Relaxed surfaces of Ti3NbIn2C2 (P3m1)

Miller indices refer to the conventional cell with roughly a = 3.1 Å, c = 14.1 Å. A slab's termination, or an adsorbate's site, needn't be the most stable one. Unless it was free, the lattice is the bulk crystal's, which may come from another functional.

A (0001) slab (2 C, 2 In, 1 Nb and 3 Ti atoms), relaxed in PBEsol with the first 3 atoms held:
8
Lattice="3.1078 0 0 -1.5539 2.6914 0 0 0 26.548" pbc="T T F"
C 1.554 0.897 10.892
Ti 0 1.794 12
In 0 0 14.384
In 0 1.794 7.373
Ti 0 0 9.78
Nb 0 1.794 16.821
C 1.554 0.897 18.071
Ti 0 0 19.138

A (0001) slab (2 C, 2 In, 1 Nb and 3 Ti atoms), relaxed in PBEsol with the first 3 atoms held:
8
Lattice="3.1078 0 0 -1.5539 2.6914 0 0 0 26.5566" pbc="T T F"
In 0 0 11.987
Nb 0 1.794 14.424
C 1.554 0.897 15.67
Ti 0 0 7.398
C 1.554 0.897 8.477
Ti 0 1.794 9.605
Ti 0 0 16.768
In 0 1.794 19.177

A (10-10) slab (8 C, 8 In, 4 Nb and 12 Ti atoms), relaxed in PBEsol with the first 16 atoms held:
32
Lattice="3.1078 0 0 0 14.1735 0 0 0 26.4427" pbc="T T F"
In 0 2.408 10.979
Ti 0 7.018 10.979
Nb 0 11.839 10.979
C 1.554 5.91 11.876
C 1.554 13.085 11.876
Ti 0 0.003 12.773
Ti 0 4.805 12.773
In 0 9.402 12.773
In 1.554 2.408 13.67
Ti 1.554 7.018 13.67
Nb 1.554 11.839 13.67
C 0 5.91 14.567
C 0 13.085 14.567
Ti 1.554 0.003 15.464
Ti 1.554 4.805 15.464
In 1.554 9.402 15.464
In 0 9.457 7.378
Ti 1.554 7.034 8.436
Nb 1.554 11.855 8.477
C 0 5.875 9.134
C 0 13.154 9.126
Ti 1.554 4.818 10.116
In 1.554 9.389 10.087
Ti 1.554 14.171 10.098
Ti 0 7.003 16.326
Nb 0 11.884 16.333
In 0 2.404 16.362
C 1.554 5.941 17.302
C 1.554 12.99 17.321
Ti 0 0.006 17.994
Ti 0 4.785 18.005
In 1.554 2.384 19.059

A (10-11) slab (8 C, 8 In, 4 Nb and 12 Ti atoms), relaxed in PBEsol with the first 13 atoms held:
32
Lattice="3.1078 0 0 1.5539 14.4268 0 0 0 26.2413" pbc="T T F"
C 1.554 12.019 11.148
In 3.108 8.233 11.342
Ti 1.554 5.723 11.779
Ti 3.108 12.923 12.233
C 3.108 4.467 12.453
Nb 1.554 10.46 12.678
Ti 1.554 3.214 13.129
In 3.108 0.692 13.563
C 3.108 11.517 13.792
In 1.554 7.731 13.986
Ti 3.108 5.221 14.423
Ti 1.554 12.421 14.877
C 1.554 3.965 15.098
Nb 1.554 11.435 7.678
In 1.554 8.604 8.529
C 3.108 12.593 8.471
Ti 3.108 6.203 9.288
Ti 1.554 13.404 9.613
C 1.554 4.94 9.761
Nb 3.108 10.921 10.028
Ti 3.108 3.721 10.521
In 1.554 1.208 10.808
Nb 3.108 10.003 15.372
Ti 3.108 2.702 15.756
In 1.554 0.18 16.21
C 1.554 10.973 16.494
In 3.108 7.248 16.692
Ti 1.554 4.699 17.037
Ti 3.108 11.975 17.4
C 3.108 3.471 17.781
Ti 1.554 2.211 18.266
In 1.554 14.107 18.87

A (01-11) slab (8 C, 8 In, 4 Nb and 12 Ti atoms), relaxed in PBEsol with the first 13 atoms held:
32
Lattice="3.1078 0 0 -1.5539 14.4268 0 0 0 26.2142" pbc="T T F"
C 1.554 13.692 11.11
Ti 0 7.564 11.36
Ti 1.554 0.505 11.788
In 0 3.035 12.22
C 1.554 6.643 12.448
In 0 10.241 12.678
Nb 1.554 12.803 13.105
Ti 0 5.725 13.536
C 0 14.194 13.754
Ti 1.554 8.066 14.004
Ti 0 1.007 14.432
In 1.554 3.537 14.864
C 0 7.145 15.093
In 0 9.294 7.341
Nb 1.554 11.826 8.004
C 0 13.217 8.397
Ti 1.554 7.133 8.823
Ti 1.554 14.399 9.144
In 1.554 2.499 9.523
C 0 6.167 9.742
In 1.554 9.722 10.043
Nb 0 12.285 10.475
Ti 1.554 5.244 10.869
In 1.554 10.809 15.478
Nb 0 13.371 15.729
Ti 1.554 6.198 16.189
C 0 0.212 16.483
Ti 0 8.555 16.609
Ti 1.554 1.502 16.912
In 0 3.912 17.651
C 1.554 7.713 17.771
Ti 0 6.663 18.528
